Relaxed structures from a DFT study of an O vacancy near the interface of SiO2 on 4H-SiC(11-20)

They can include metastable forms and reference structures, such as a clean host or a free molecule. Learned potentials proposed many of the starting structures, and made any amorphous part.

A periodic cell (C80H4O56Si106, charge +2), relaxed in r2SCAN:
246
Lattice="10.6618 0 0 0 10.0772 0 0.455 0.5969 26.1351" pbc="T T T"
C 2.729 2.085 0.53
Si 2.768 0.156 0.62
C 8.132 2.071 0.641
C 4.518 7.104 0.637
C 9.998 7.211 0.63
Si 0.938 2.654 0.744
Si 6.343 2.74 0.714
C 0.856 4.532 0.732
Si 4.535 5.218 0.723
Si 9.826 5.338 0.711
Si 6.3 7.676 0.702
C 1.048 9.513 0.743
C 6.374 9.559 0.657
Si 8.089 0.149 0.806
C 6.306 4.607 0.762
Si 1.133 7.657 0.838
Si 0.107 0.148 2.236
Si 5.412 0.167 2.181
C 0.094 2.04 2.244
C 5.435 2.055 2.204
Si 3.654 2.677 2.167
Si 9.005 2.724 2.215
C 3.641 4.556 2.225
C 8.99 4.618 2.246
C 7.236 7.109 2.228
Si 3.679 7.717 2.234
Si 9.023 7.741 2.204
C 3.642 9.626 2.194
Si 1.862 5.16 2.265
Si 7.211 5.221 2.284
C 1.937 7.03 2.332
C 9.005 9.621 2.269
C 2.78 2.05 3.73
C 8.106 2.069 3.745
C 6.33 9.611 3.735
Si 2.781 0.157 3.757
Si 8.106 0.171 3.789
Si 1.002 2.667 3.789
Si 6.32 2.676 3.769
C 0.99 4.546 3.799
C 6.319 4.563 3.79
Si 4.544 5.191 3.775
Si 9.885 5.201 3.791
C 4.579 7.092 3.758
C 9.895 7.095 3.758
Si 1.013 7.703 3.81
Si 6.351 7.723 3.772
C 1.011 9.594 3.767
Si 0.12 0.145 5.318
Si 5.448 0.149 5.303
C 0.116 2.038 5.318
C 5.448 2.042 5.308
Si 3.672 2.666 5.293
Si 9.001 2.674 5.308
C 3.669 4.554 5.311
C 9 4.56 5.319
Si 1.895 5.182 5.329
Si 7.222 5.189 5.323
C 1.903 7.078 5.333
C 7.233 7.086 5.306
Si 3.68 7.705 5.306
Si 9.007 7.71 5.308
C 3.673 9.595 5.299
C 9.001 9.6 5.315
C 2.789 2.034 6.838
C 8.12 2.038 6.848
Si 4.567 5.179 6.85
C 4.573 7.074 6.838
C 9.903 7.077 6.844
Si 6.348 7.701 6.846
Si 1.012 2.658 6.863
Si 6.342 2.659 6.854
C 1.013 4.546 6.864
C 6.343 4.548 6.858
Si 9.9 5.182 6.854
Si 1.018 7.699 6.866
C 1.014 9.587 6.858
C 6.343 9.59 6.851
Si 2.792 10.217 6.851
Si 8.121 10.22 6.86
C 5.46 2.027 8.399
C 10.79 2.03 8.41
Si 3.681 2.649 8.383
Si 9.014 2.654 8.391
C 3.687 4.538 8.39
C 9.019 4.543 8.389
Si 1.912 5.172 8.399
Si 7.243 5.173 8.387
C 1.915 7.068 8.398
C 7.246 7.069 8.379
Si 3.69 7.689 8.379
Si 9.022 7.694 8.387
C 3.684 9.578 8.398
C 9.014 9.582 8.397
Si 5.46 10.21 8.407
Si 10.793 10.213 8.404
C 2.796 2.014 9.922
C 8.129 2.021 9.934
Si 6.352 2.636 9.941
C 1.035 4.535 9.945
C 6.362 4.528 9.931
Si 4.587 5.161 9.921
Si 9.922 5.168 9.916
C 4.593 7.055 9.905
C 9.925 7.062 9.922
Si 1.036 7.688 9.938
Si 6.368 7.687 9.914
C 1.022 9.579 9.95
Si 2.802 10.199 9.946
Si 8.133 10.203 9.941
Si 1.023 2.647 9.954
C 6.353 9.574 9.967
Si 3.684 2.625 11.449
Si 7.268 5.158 11.441
C 7.282 7.06 11.44
Si 3.711 7.665 11.435
C 5.456 2.004 11.492
C 10.794 2.033 11.525
Si 9.02 2.638 11.464
C 3.708 4.509 11.465
C 9.046 4.53 11.457
Si 1.942 5.163 11.476
C 1.94 7.056 11.473
Si 9.061 7.687 11.462
C 3.695 9.551 11.503
C 9.024 9.571 11.482
Si 5.458 10.194 11.529
Si 10.807 10.21 11.497
C 4.656 6.987 12.915
Si 6.387 7.694 12.949
C 2.771 1.979 12.953
C 8.101 1.982 12.998
Si 6.343 2.595 13.033
C 6.378 4.476 13.005
Si 4.603 5.107 12.995
Si 9.986 5.177 12.955
C 9.977 7.058 13.008
Si 1.092 7.697 13.029
C 1.038 9.569 13.042
Si 8.107 10.163 13.02
Si 1.045 2.667 13.071
C 1.107 4.569 13.058
C 6.326 9.578 13.128
Si 2.817 10.178 13.058
Si 7.391 5.179 14.349
Si 9.009 2.642 14.43
C 7.318 7.025 14.402
Si 3.863 7.642 14.409
Si 3.597 2.536 14.471
C 9.089 4.52 14.474
Si 9.051 7.641 14.529
C 9.014 9.489 14.498
Si 10.728 10.157 14.533
C 5.405 2.013 14.618
C 10.751 1.972 14.585
C 3.734 4.45 14.59
Si 2.001 5.287 14.605
C 2.086 7.171 14.573
C 3.801 9.476 14.628
Si 5.537 10.194 14.835
H 8.53 9.863 15.409
H 2.933 2.059 15.704
O 4.739 7.131 15.732
O 5.66 2.808 15.837
O 0.984 5.012 15.845
O 6.418 5.173 15.85
Si 10.04 5.256 15.925
Si 6.323 6.9 15.901
O 9.694 6.856 15.864
O 0.596 9.44 15.895
O 3.101 9.385 15.924
O 8.473 2.27 15.951
O 0.366 2.392 15.983
Si 4.952 4.28 15.978
Si 1.79 8.355 16.039
O 6.267 9.73 16.306
Si 9.706 2.748 16.922
O 9.598 4.366 17.214
O 6.947 7.413 17.268
O 4.406 4.715 17.402
O 1.595 7.627 17.464
Si 6.614 8.939 17.762
O 9.693 2.003 18.315
O 5.278 8.767 18.644
O 7.914 9.347 18.678
Si 4.505 4.653 19.011
Si 1.291 8.065 19.004
O 10.573 8.923 19.055
O 4.008 3.215 19.468
O 6.037 4.852 19.467
O 2.63 8.847 19.452
O 4.22 0.723 19.644
O 3.537 5.78 19.619
Si 4.174 9.202 19.743
Si 9.187 2.245 19.83
Si 9.174 9.361 19.767
O 7.72 2.898 19.899
O 1.179 6.793 20.015
O 1.837 2.01 20.189
Si 3.456 1.96 20.28
O 9.208 0.761 20.43
O 10.198 3.215 20.618
Si 6.862 4.056 20.613
Si 2.357 5.933 20.727
Si 1.041 3.053 21.137
O 9.077 8.465 21.117
O 1.757 4.505 21.195
O 4.578 8.645 21.208
O 7.784 5.076 21.451
O 5.835 3.487 21.718
O 3.776 1.965 21.863
O 3.055 6.649 22.008
O 5.739 6.529 22.224
Si 4.427 7.473 22.319
O 1.04 2.438 22.655
Si 5.082 2.434 22.67
Si 7.186 5.961 22.66
Si 8.897 8.488 22.727
O 6.063 1.234 23.028
O 8.295 7.045 23.023
O 7.865 9.621 23.192
O 10.197 8.607 23.733
O 4.381 8.052 23.829
Si 7.248 0.772 24.012
O 4.582 3.086 24.042
Si 0.866 3.298 23.984
O 10.008 3.885 23.96
O 8.341 2.009 24.104
O 7.075 5.203 24.109
O 2.214 4.08 24.328
Si 9.293 2.879 25.072
Si 3.622 3.726 25.132
Si 3.942 8.391 25.338
Si 10.299 9.034 25.297
O 6.467 10.578 25.435
O 0.478 2.566 25.499
Si 7.652 5.914 25.454
O 7.477 7.546 25.537
O 0.942 10.032 25.507
O 3.858 10.027 25.478
H 6.108 2.917 25.634
O 4.226 5.167 25.557
O 9.235 5.548 25.634
O 2.451 7.772 25.648
O 9.12 10.12 25.58
H 1.856 5.531 26.011

A periodic cell (C80H4O56Si106, charge +2), relaxed in r2SCAN:
246
Lattice="10.6618 0 0 0 10.0772 0 0.455 0.5969 26.1351" pbc="T T T"
C 8.112 2.12 0.525
Si 2.816 0.149 0.593
C 2.838 2.073 0.571
Si 6.347 7.622 0.645
C 6.418 9.525 0.589
Si 8.129 0.219 0.707
Si 4.575 5.188 0.72
C 4.557 7.073 0.663
C 1.086 9.505 0.733
Si 1.031 2.627 0.759
Si 6.338 2.723 0.762
C 0.937 4.523 0.782
C 6.338 4.593 0.816
Si 9.923 5.342 0.79
C 10.053 7.21 0.756
Si 1.178 7.65 0.884
Si 9.027 2.723 2.136
Si 5.455 0.149 2.152
Si 0.13 0.163 2.224
Si 3.703 2.662 2.175
C 3.688 4.547 2.245
C 7.274 7.106 2.217
Si 3.728 7.709 2.246
Si 9.05 7.765 2.24
C 3.677 9.611 2.185
C 9.017 9.655 2.231
C 0.129 2.047 2.26
C 5.469 2.035 2.257
C 9.031 4.613 2.278
Si 1.914 5.156 2.285
Si 7.251 5.22 2.303
C 1.99 7.029 2.374
Si 2.812 0.162 3.745
C 2.803 2.053 3.741
C 8.141 2.081 3.727
C 6.362 9.61 3.722
Si 8.133 0.19 3.763
Si 1.021 2.673 3.791
Si 6.358 2.677 3.781
C 1.022 4.554 3.824
C 6.355 4.566 3.818
Si 4.581 5.194 3.78
Si 9.915 5.207 3.809
C 4.617 7.093 3.778
C 9.922 7.108 3.791
Si 1.044 7.712 3.828
Si 6.385 7.726 3.764
C 1.036 9.601 3.762
Si 0.142 0.162 5.313
Si 5.473 0.16 5.289
C 0.137 2.05 5.33
C 5.472 2.051 5.321
Si 3.694 2.677 5.291
Si 9.026 2.687 5.294
C 3.696 4.565 5.324
C 9.026 4.572 5.341
Si 1.921 5.197 5.34
Si 7.249 5.203 5.336
C 7.261 7.097 5.315
Si 3.709 7.716 5.313
Si 9.032 7.726 5.325
C 3.698 9.605 5.296
C 9.023 9.616 5.305
C 1.931 7.091 5.355
Si 2.811 0.159 6.843
C 2.806 2.052 6.84
C 8.136 2.056 6.847
C 6.363 9.606 6.84
Si 8.138 0.164 6.85
Si 1.03 2.679 6.863
Si 6.361 2.68 6.856
C 1.032 4.565 6.88
C 6.363 4.566 6.876
Si 4.588 5.199 6.856
Si 9.921 5.203 6.866
C 4.596 7.092 6.851
C 9.924 7.097 6.864
Si 1.04 7.718 6.877
Si 6.37 7.719 6.853
C 1.032 9.607 6.856
C 5.47 2.051 8.405
C 10.799 2.055 8.414
Si 3.693 2.678 8.376
Si 9.026 2.683 8.388
C 3.702 4.564 8.399
C 9.032 4.568 8.405
Si 1.927 5.2 8.408
Si 7.259 5.202 8.401
C 1.932 7.094 8.411
C 7.262 7.095 8.395
Si 3.708 7.715 8.387
Si 9.038 7.72 8.4
C 3.698 9.603 8.388
C 9.027 9.608 8.392
Si 5.473 10.234 8.39
Si 10.803 10.239 8.399
C 2.799 2.046 9.913
C 8.132 2.053 9.939
Si 6.36 2.681 9.938
C 6.373 4.565 9.949
Si 4.597 5.197 9.929
Si 9.93 5.202 9.932
C 4.605 7.088 9.917
C 9.935 7.095 9.937
Si 1.046 7.72 9.945
Si 6.38 7.716 9.934
C 1.028 9.611 9.944
C 6.362 9.605 9.938
Si 2.806 10.231 9.93
Si 8.138 10.236 9.933
Si 1.025 2.684 9.951
C 1.042 4.567 9.954
Si 3.679 2.674 11.433
Si 3.72 7.702 11.448
C 5.455 2.05 11.498
C 10.785 2.07 11.525
Si 9.015 2.687 11.47
C 3.711 4.553 11.469
C 9.049 4.569 11.473
Si 1.943 5.204 11.485
Si 7.275 5.199 11.475
C 1.944 7.095 11.478
C 7.294 7.093 11.472
Si 9.067 7.724 11.48
C 3.695 9.591 11.476
C 9.023 9.612 11.472
Si 5.46 10.232 11.48
Si 10.799 10.248 11.49
C 2.754 2.021 12.925
C 4.666 7.03 12.927
C 8.091 2.03 13.025
Si 6.345 2.682 13.024
C 6.392 4.553 13.04
Si 4.615 5.151 13.006
Si 9.965 5.226 12.99
C 9.967 7.108 13.029
Si 1.09 7.736 13.03
Si 6.408 7.719 12.997
C 1.017 9.612 13.028
C 6.326 9.613 13.023
Si 2.786 10.22 13.007
Si 8.108 10.212 13.013
Si 1.027 2.723 13.066
C 1.097 4.615 13.061
Si 3.554 2.6 14.445
Si 3.889 7.654 14.441
Si 8.992 2.728 14.469
C 9.06 4.604 14.5
Si 7.313 5.283 14.525
C 3.733 9.525 14.53
C 9.005 9.55 14.496
Si 10.721 10.208 14.534
C 10.742 2.028 14.598
C 3.74 4.486 14.578
Si 2.007 5.323 14.609
C 7.274 7.142 14.562
C 2.098 7.211 14.553
Si 9.038 7.691 14.565
Si 5.512 10.172 14.64
C 5.366 2.005 14.651
H 8.521 9.933 15.403
H 2.881 2.08 15.652
O 0.988 5.055 15.841
O 4.769 7.227 15.775
O 3.083 9.477 15.827
O 5.497 2.684 15.881
O 6.451 4.955 15.877
Si 10.041 5.31 15.946
O 9.731 6.92 15.881
O 6.221 9.413 15.908
O 0.588 9.471 15.888
O 8.482 2.328 15.988
O 0.367 2.435 15.984
Si 4.972 4.312 15.99
Si 1.795 8.399 16.003
Si 6.309 7.761 16.084
Si 9.722 2.797 16.966
O 9.627 4.416 17.239
O 4.267 4.673 17.365
O 1.667 7.586 17.373
O 6.873 7.376 17.556
O 9.766 2.047 18.35
Si 4.404 4.334 18.939
Si 1.675 7.832 18.979
Si 7.118 7.86 19.143
O 8.576 8.598 19.133
O 3.713 2.923 19.167
O 5.968 4.286 19.28
O 3.225 8.162 19.257
O 0.567 8.97 19.288
O 5.846 8.851 19.373
O 3.921 0.477 19.572
O 3.67 5.428 19.836
Si 9.276 2.104 19.893
O 1.329 6.53 19.887
Si 4.356 9.071 19.945
O 7.747 2.565 20.01
Si 9.807 9.171 20.037
Si 3.289 1.784 20.205
O 1.679 1.83 20.321
O 9.476 0.615 20.414
Si 6.861 3.796 20.538
O 10.149 3.125 20.78
Si 2.401 5.708 20.8
O 7.722 5.076 20.986
Si 7.129 6.564 21.242
Si 0.986 2.903 21.318
O 1.738 4.338 21.322
O 9.914 8.48 21.483
O 4.319 8.797 21.536
O 3.799 1.969 21.721
O 5.956 3.365 21.79
O 5.608 6.533 21.848
O 2.976 6.56 22.059
Si 4.336 7.402 22.359
O 8.029 7.119 22.488
Si 5.075 2.313 22.627
O 1.031 2.273 22.817
Si 8.993 8.373 22.797
O 5.924 0.988 22.949
O 8.025 9.618 23.133
Si 7.199 0.693 23.896
O 8.104 2.039 23.939
O 4.449 7.791 23.927
O 4.578 2.953 24.017
O 10.051 8.183 24.021
O 10.064 3.792 24.056
Si 0.871 3.129 24.169
O 2.232 4.021 24.346
O 7.602 4.572 24.423
Si 8.663 3.322 24.739
Si 3.655 3.675 25.105
Si 3.973 8.316 25.368
Si 10.284 8.939 25.415
O 6.486 10.484 25.364
O 4.316 5.102 25.542
Si 7.767 5.791 25.502
O 7.449 7.413 25.451
O 0.967 9.923 25.529
O 3.879 9.959 25.465
O 9.173 10.112 25.538
O 0.766 2.438 25.639
H 6.026 2.874 25.735
O 9.373 5.642 25.698
O 2.478 7.723 25.706
H 1.913 5.519 26.044

A periodic cell (C80H4O56Si106, charge +1, net moment 1 μB), relaxed in r2SCAN:
246
Lattice="10.6618 0 0 0 10.0772 0 0.455 0.5969 26.1351" pbc="T T T"
C 2.729 2.084 0.53
Si 2.767 0.154 0.622
C 8.134 2.071 0.64
C 4.514 7.102 0.638
C 9.994 7.211 0.629
C 6.368 9.562 0.649
Si 6.344 2.739 0.716
C 0.855 4.533 0.73
Si 4.535 5.217 0.727
Si 9.824 5.337 0.712
Si 6.295 7.679 0.706
C 1.045 9.513 0.738
Si 8.087 0.148 0.805
Si 0.941 2.655 0.751
C 6.306 4.606 0.762
Si 1.129 7.657 0.841
Si 0.109 0.147 2.235
Si 5.411 0.164 2.175
C 0.097 2.038 2.244
C 5.437 2.054 2.203
Si 3.656 2.676 2.17
Si 9.008 2.723 2.217
C 3.64 4.555 2.224
C 8.99 4.617 2.244
C 7.232 7.11 2.226
Si 3.677 7.719 2.239
Si 9.018 7.742 2.207
C 3.64 9.625 2.189
Si 1.861 5.16 2.267
Si 7.21 5.222 2.286
C 1.932 7.03 2.332
C 9.006 9.62 2.264
C 2.783 2.048 3.73
C 8.109 2.068 3.744
C 6.328 9.612 3.729
Si 2.781 0.154 3.757
Si 8.104 0.171 3.789
Si 1.005 2.666 3.791
Si 6.323 2.676 3.77
C 0.99 4.545 3.798
C 6.319 4.564 3.789
Si 4.543 5.192 3.776
Si 9.884 5.201 3.793
C 4.573 7.092 3.758
C 9.889 7.095 3.757
Si 1.008 7.705 3.813
Si 6.345 7.726 3.77
C 1.01 9.594 3.764
Si 0.121 0.144 5.318
Si 5.449 0.15 5.304
C 0.119 2.037 5.318
C 5.452 2.043 5.305
Si 3.675 2.666 5.296
Si 9.003 2.673 5.31
C 3.67 4.554 5.31
C 9 4.561 5.318
Si 1.895 5.184 5.33
Si 7.221 5.19 5.324
C 1.897 7.078 5.333
C 7.226 7.087 5.304
Si 3.675 7.707 5.306
Si 9.001 7.712 5.31
C 3.673 9.595 5.298
C 9 9.601 5.312
C 2.792 2.034 6.838
C 8.122 2.037 6.848
C 4.567 7.075 6.837
C 9.897 7.078 6.843
Si 6.344 7.705 6.847
C 6.342 9.591 6.848
Si 1.015 2.658 6.864
Si 6.343 2.659 6.855
C 1.015 4.547 6.864
C 6.343 4.548 6.856
Si 4.567 5.18 6.851
Si 9.9 5.183 6.854
Si 1.013 7.7 6.866
C 1.014 9.588 6.857
Si 2.795 10.218 6.853
Si 8.119 10.218 6.86
C 5.462 2.026 8.398
C 10.794 2.03 8.41
Si 3.685 2.649 8.384
Si 9.017 2.654 8.392
C 3.688 4.538 8.39
C 9.02 4.543 8.388
Si 1.913 5.173 8.4
Si 7.244 5.175 8.387
C 1.908 7.068 8.397
C 7.24 7.071 8.378
Si 3.686 7.693 8.382
Si 9.016 7.696 8.386
C 3.684 9.579 8.398
C 9.014 9.583 8.399
Si 5.461 10.21 8.404
Si 10.793 10.213 8.408
C 2.8 2.013 9.924
C 8.132 2.022 9.934
Si 6.355 2.637 9.94
C 1.035 4.535 9.945
C 6.365 4.528 9.929
Si 4.589 5.163 9.921
Si 9.922 5.168 9.916
C 4.588 7.056 9.904
C 9.92 7.063 9.922
Si 1.033 7.69 9.938
Si 6.362 7.691 9.914
Si 2.804 10.196 9.949
Si 8.133 10.205 9.942
Si 1.025 2.647 9.954
C 1.024 9.579 9.951
C 6.351 9.576 9.965
Si 7.268 5.161 11.44
C 7.277 7.061 11.437
Si 3.708 7.669 11.432
C 5.46 2.003 11.491
C 10.797 2.033 11.526
Si 3.689 2.625 11.45
Si 9.022 2.638 11.464
C 3.71 4.51 11.464
C 9.047 4.53 11.458
Si 1.944 5.165 11.475
C 1.935 7.056 11.474
Si 9.055 7.69 11.463
C 3.694 9.553 11.509
C 9.023 9.573 11.484
Si 5.458 10.194 11.536
Si 10.808 10.21 11.495
C 4.655 6.989 12.914
Si 6.39 7.7 12.944
C 2.774 1.981 12.955
C 8.102 1.98 12.999
Si 6.342 2.593 13.034
C 6.377 4.474 13.003
Si 4.604 5.109 12.992
Si 9.986 5.179 12.953
C 9.973 7.06 13.008
Si 1.089 7.7 13.025
C 1.04 9.571 13.043
Si 8.108 10.159 13.025
Si 1.048 2.669 13.071
C 1.109 4.57 13.059
C 6.33 9.576 13.133
Si 2.824 10.181 13.066
Si 7.393 5.18 14.341
Si 9.009 2.643 14.428
C 7.317 7.024 14.402
Si 3.862 7.645 14.405
Si 3.601 2.538 14.469
C 9.093 4.521 14.474
Si 9.048 7.644 14.524
C 9.017 9.493 14.508
Si 10.732 10.157 14.533
C 5.405 2.01 14.614
C 10.751 1.972 14.587
C 3.735 4.453 14.591
Si 2.003 5.288 14.6
C 2.084 7.173 14.571
C 3.8 9.479 14.633
Si 5.54 10.194 14.828
H 8.54 9.867 15.421
H 2.935 2.066 15.704
O 4.737 7.127 15.73
O 5.654 2.803 15.848
O 0.986 5.014 15.844
O 6.417 5.171 15.851
Si 10.042 5.258 15.919
Si 6.321 6.899 15.895
O 9.694 6.858 15.863
O 0.606 9.445 15.899
O 3.115 9.369 15.945
O 8.474 2.276 15.953
O 0.368 2.39 15.989
Si 4.953 4.279 15.973
Si 1.794 8.353 16.035
O 6.26 9.737 16.327
Si 9.707 2.754 16.919
O 9.604 4.372 17.215
O 6.941 7.407 17.269
O 4.405 4.715 17.4
O 1.593 7.619 17.462
Si 6.611 8.934 17.762
O 9.686 2.012 18.317
O 5.288 8.75 18.667
O 7.915 9.334 18.684
Si 4.506 4.65 19.005
Si 1.292 8.058 18.997
O 10.578 8.922 19.053
O 4.009 3.213 19.468
O 6.039 4.846 19.464
O 2.631 8.837 19.455
O 4.214 0.718 19.635
O 3.541 5.775 19.622
Si 4.173 9.197 19.745
Si 9.185 2.243 19.831
Si 9.178 9.355 19.763
O 7.717 2.891 19.917
O 1.178 6.786 20.01
O 1.837 2.008 20.192
Si 3.458 1.957 20.277
O 9.213 0.757 20.427
O 10.197 3.211 20.624
Si 6.858 4.058 20.617
Si 2.357 5.93 20.724
Si 1.041 3.049 21.141
O 9.093 8.46 21.115
O 1.757 4.502 21.194
O 4.565 8.655 21.221
O 7.779 5.08 21.452
O 5.823 3.502 21.722
O 3.783 1.957 21.858
O 3.05 6.648 22.006
O 5.733 6.532 22.217
Si 4.42 7.475 22.324
O 1.044 2.436 22.658
Si 5.083 2.435 22.671
Si 7.18 5.965 22.662
Si 8.902 8.49 22.724
O 6.08 1.244 23.013
O 8.286 7.053 23.017
O 7.876 9.633 23.172
O 10.197 8.6 23.733
O 4.377 8.045 23.834
Si 7.259 0.777 24.006
O 4.578 3.076 24.043
Si 0.87 3.297 23.989
O 10.014 3.888 23.96
O 8.351 2.014 24.097
O 7.071 5.208 24.108
O 2.22 4.079 24.324
Si 9.297 2.883 25.075
Si 3.624 3.723 25.138
Si 3.938 8.389 25.345
Si 10.295 9.032 25.3
O 6.47 10.576 25.418
O 0.48 2.565 25.498
Si 7.648 5.916 25.459
O 7.469 7.547 25.536
O 0.938 10.029 25.499
O 3.853 10.025 25.472
H 6.117 2.92 25.63
O 4.232 5.164 25.554
O 9.233 5.551 25.63
O 2.446 7.77 25.648
O 9.113 10.118 25.572
H 1.857 5.532 26.011

A periodic cell (C80H4O56Si106, charge +1, net moment 1 μB), relaxed in r2SCAN:
246
Lattice="10.6618 0 0 0 10.0772 0 0.455 0.5969 26.1351" pbc="T T T"
Si 2.784 0.171 0.627
C 8.127 2.037 0.641
C 2.813 2.096 0.578
C 4.531 7.102 0.648
C 10.011 7.21 0.639
Si 6.356 2.73 0.745
C 0.879 4.525 0.745
Si 4.541 5.213 0.726
Si 9.845 5.332 0.695
Si 6.317 7.667 0.714
C 1.065 9.509 0.745
C 6.389 9.543 0.673
Si 8.109 0.167 0.772
Si 1.002 2.63 0.76
C 6.31 4.603 0.775
Si 1.143 7.657 0.839
Si 0.118 0.152 2.229
Si 5.431 0.166 2.19
C 5.458 2.052 2.249
Si 3.693 2.676 2.182
Si 9.023 2.705 2.176
C 3.659 4.558 2.241
C 9.004 4.607 2.234
C 7.253 7.101 2.243
Si 3.691 7.717 2.239
Si 9.038 7.741 2.202
C 3.658 9.623 2.204
C 0.122 2.04 2.267
Si 1.875 5.158 2.265
Si 7.227 5.215 2.284
C 1.95 7.03 2.34
C 9.017 9.616 2.259
C 2.797 2.05 3.748
C 8.133 2.069 3.749
C 6.349 9.608 3.748
Si 2.795 0.158 3.759
Si 8.125 0.172 3.777
Si 1.016 2.664 3.796
Si 6.348 2.672 3.783
C 1.005 4.546 3.808
C 6.337 4.561 3.803
Si 4.562 5.191 3.778
Si 9.898 5.194 3.78
C 4.594 7.092 3.77
C 9.909 7.091 3.763
Si 1.026 7.703 3.81
Si 6.368 7.721 3.776
C 1.024 9.593 3.772
Si 0.136 0.146 5.317
Si 5.465 0.15 5.306
C 0.133 2.038 5.335
C 5.467 2.042 5.326
Si 3.688 2.665 5.299
Si 9.019 2.671 5.305
C 3.684 4.555 5.322
C 9.016 4.559 5.323
Si 1.908 5.183 5.33
Si 7.239 5.188 5.326
C 1.917 7.078 5.342
C 7.248 7.085 5.319
Si 3.695 7.706 5.309
Si 9.022 7.709 5.307
C 3.688 9.595 5.309
C 9.016 9.6 5.318
C 4.587 7.075 6.849
C 2.805 2.036 6.852
C 8.136 2.039 6.857
Si 1.027 2.659 6.868
Si 6.357 2.659 6.862
C 1.027 4.548 6.874
C 6.357 4.549 6.869
Si 4.582 5.18 6.854
Si 9.914 5.183 6.853
C 9.917 7.079 6.853
Si 1.032 7.7 6.868
Si 6.363 7.702 6.851
C 1.028 9.589 6.866
C 6.357 9.59 6.863
Si 2.807 10.219 6.855
Si 8.136 10.221 6.858
C 5.473 2.029 8.414
C 10.804 2.033 8.422
Si 3.695 2.651 8.389
Si 9.028 2.656 8.395
C 3.7 4.54 8.401
C 9.032 4.545 8.397
Si 1.925 5.174 8.403
Si 7.256 5.176 8.393
C 1.927 7.071 8.408
C 7.259 7.071 8.391
Si 3.704 7.692 8.384
Si 9.035 7.696 8.39
C 3.698 9.58 8.408
C 9.027 9.585 8.405
Si 5.474 10.213 8.412
Si 10.806 10.215 8.407
C 2.808 2.018 9.934
C 8.142 2.025 9.946
Si 6.364 2.64 9.949
C 6.374 4.532 9.942
Si 4.598 5.165 9.928
Si 9.934 5.171 9.92
C 4.604 7.059 9.916
C 9.937 7.066 9.932
Si 1.048 7.691 9.942
Si 6.38 7.69 9.922
Si 8.145 10.206 9.945
Si 1.034 2.651 9.96
C 1.047 4.539 9.955
C 1.034 9.582 9.959
C 6.365 9.578 9.978
Si 2.813 10.203 9.951
Si 3.721 7.67 11.441
C 5.468 2.01 11.505
C 10.804 2.038 11.535
Si 3.695 2.63 11.458
Si 9.03 2.643 11.474
C 3.719 4.514 11.476
C 9.056 4.536 11.467
Si 1.952 5.168 11.482
Si 7.279 5.164 11.451
C 1.95 7.061 11.483
C 7.292 7.065 11.454
Si 9.071 7.692 11.468
C 3.706 9.556 11.514
C 9.033 9.577 11.492
Si 5.468 10.2 11.536
Si 10.817 10.215 11.503
C 4.665 6.994 12.925
C 2.781 1.985 12.964
C 8.112 1.99 13.015
Si 6.353 2.602 13.045
C 6.387 4.484 13.018
Si 4.612 5.113 13.005
Si 9.994 5.183 12.963
C 9.984 7.064 13.019
Si 1.1 7.703 13.034
Si 6.396 7.701 12.96
Si 8.116 10.171 13.029
Si 1.054 2.673 13.078
C 1.116 4.574 13.066
C 1.046 9.576 13.05
C 6.334 9.585 13.14
Si 2.825 10.184 13.066
Si 7.396 5.188 14.364
C 7.323 7.035 14.421
Si 3.868 7.649 14.415
Si 3.605 2.544 14.48
Si 9.02 2.65 14.451
C 9.096 4.529 14.486
Si 9.058 7.65 14.537
C 9.022 9.498 14.507
Si 10.737 10.165 14.54
C 5.413 2.023 14.629
C 10.762 1.982 14.596
C 3.742 4.458 14.601
Si 2.01 5.294 14.61
C 2.092 7.177 14.578
C 3.805 9.483 14.637
Si 5.541 10.202 14.843
H 8.539 9.871 15.419
H 2.943 2.066 15.714
O 4.74 7.136 15.739
O 5.666 2.817 15.85
O 0.992 5.023 15.85
O 6.421 5.183 15.866
Si 10.049 5.269 15.932
Si 6.323 6.91 15.919
O 9.701 6.869 15.873
O 0.605 9.449 15.9
O 3.107 9.385 15.936
O 8.498 2.279 15.978
O 0.387 2.404 15.991
Si 4.953 4.289 15.998
Si 1.792 8.356 16.047
O 6.264 9.741 16.314
Si 9.736 2.764 16.944
O 9.612 4.385 17.222
O 6.918 7.428 17.296
O 4.402 4.729 17.416
O 1.575 7.615 17.462
Si 6.596 8.962 17.782
O 9.76 2.046 18.347
O 5.261 8.825 18.667
O 7.904 9.368 18.679
Si 4.445 4.653 19.033
Si 1.264 8.065 19.002
O 10.552 8.934 19.033
O 2.602 8.856 19.422
O 3.889 3.231 19.454
O 5.968 4.809 19.52
O 3.485 5.792 19.627
O 4.139 0.765 19.652
Si 9.196 2.277 19.849
O 7.725 2.923 19.836
Si 4.128 9.246 19.75
Si 9.168 9.383 19.769
O 1.143 6.805 20.023
O 1.737 2.029 20.233
Si 3.354 1.988 20.3
O 9.195 0.784 20.422
Si 6.826 3.997 20.632
O 10.145 3.244 20.706
Si 2.312 5.937 20.753
O 9.086 8.492 21.114
Si 0.987 3.062 21.246
O 1.717 4.516 21.232
O 4.502 8.712 21.224
O 7.708 5.034 21.486
O 5.86 3.3 21.706
O 3.667 2.013 21.879
O 3.02 6.682 22.01
O 5.712 6.601 22.109
Si 4.39 7.513 22.313
Si 7.125 6.015 22.628
O 0.998 2.407 22.728
Si 5.009 2.353 22.692
Si 8.882 8.492 22.728
O 5.825 1.03 23.047
O 8.305 7.029 22.96
O 7.797 9.581 23.172
O 10.177 8.606 23.73
O 4.389 8.045 23.837
Si 7.101 0.701 23.987
O 8.075 2.003 23.996
O 4.608 3.097 24.048
O 9.997 3.744 24.092
O 6.91 5.35 24.092
Si 0.843 3.156 24.15
O 2.208 4.042 24.318
Si 8.694 3.188 24.933
Si 3.613 3.728 25.132
Si 10.292 9.036 25.301
Si 7.642 5.894 25.448
Si 3.953 8.39 25.352
O 0.963 9.986 25.511
O 3.851 10.023 25.482
O 9.117 10.124 25.549
O 6.421 10.499 25.452
O 0.771 2.443 25.611
O 4.221 5.172 25.564
O 9.253 5.629 25.595
O 7.482 7.541 25.55
H 6.067 2.873 25.706
O 2.47 7.756 25.66
H 1.881 5.517 26.022
